Relaxed structures: P63/mmc Zr(0001) on R-3c AlF3(11-20)

11 cells of Zr(0001) on 3 of AlF3(11-20), with [14-50] along [1-102]; the film is strained by +2.8% and +1.0% in the plane and −1.2% along its normal. The learned potential PET-MAD placed the film on the substrate, for up to three pairs of terminations. DFT then relaxed up to 6 Å on each side of the interface, with the rest of the substrate held and the rest of the film rigid, and the same atoms of each slab alone.

The strained slab of P63/mmc Zr(0001) alone (Zr55), relaxed in r2SCAN+rVV10:
55
Lattice="5.3924 6.9142 0 -9.5984 6.9142 0 0 0 23.04" pbc="T T F"
Zr 1.01 1.524 6.546
Zr -4.334 3.411 6.546
Zr -1.121 4.04 6.548
Zr 2.098 4.669 6.546
Zr -6.463 5.926 6.549
Zr -3.246 6.553 6.546
Zr -0.031 7.183 6.548
Zr 3.185 7.811 6.548
Zr -5.376 9.069 6.55
Zr -2.158 9.696 6.546
Zr -4.286 12.212 6.547
Zr -2.512 2.76 8.933
Zr 0.705 3.388 8.93
Zr -4.638 5.274 8.931
Zr -1.422 5.903 8.934
Zr 1.793 6.531 8.932
Zr 5.01 7.161 8.933
Zr -6.767 7.788 8.935
Zr -3.55 8.416 8.931
Zr -0.335 9.047 8.933
Zr -5.678 10.933 8.933
Zr -2.463 11.557 8.932
Zr 1.032 1.532 11.52
Zr -4.311 3.418 11.52
Zr -1.096 4.046 11.52
Zr 2.12 4.675 11.52
Zr -6.439 5.932 11.52
Zr -3.223 6.561 11.52
Zr -0.007 7.189 11.52
Zr 3.208 7.818 11.52
Zr -5.351 9.075 11.52
Zr -2.135 9.703 11.52
Zr -4.262 12.218 11.52
Zr -2.509 2.769 14.108
Zr 0.707 3.397 14.108
Zr -4.637 5.283 14.108
Zr -1.421 5.911 14.108
Zr 1.795 6.54 14.108
Zr 5.011 7.168 14.108
Zr -6.764 7.797 14.108
Zr -3.549 8.426 14.108
Zr -0.333 9.054 14.108
Zr -5.676 10.94 14.108
Zr -2.46 11.568 14.108
Zr 1.025 1.532 16.508
Zr -4.318 3.418 16.508
Zr -1.102 4.046 16.508
Zr 2.114 4.675 16.508
Zr -6.446 5.932 16.508
Zr -3.23 6.561 16.508
Zr -0.014 7.189 16.508
Zr 3.202 7.818 16.508
Zr -5.357 9.075 16.508
Zr -2.142 9.704 16.508
Zr -4.269 12.218 16.508
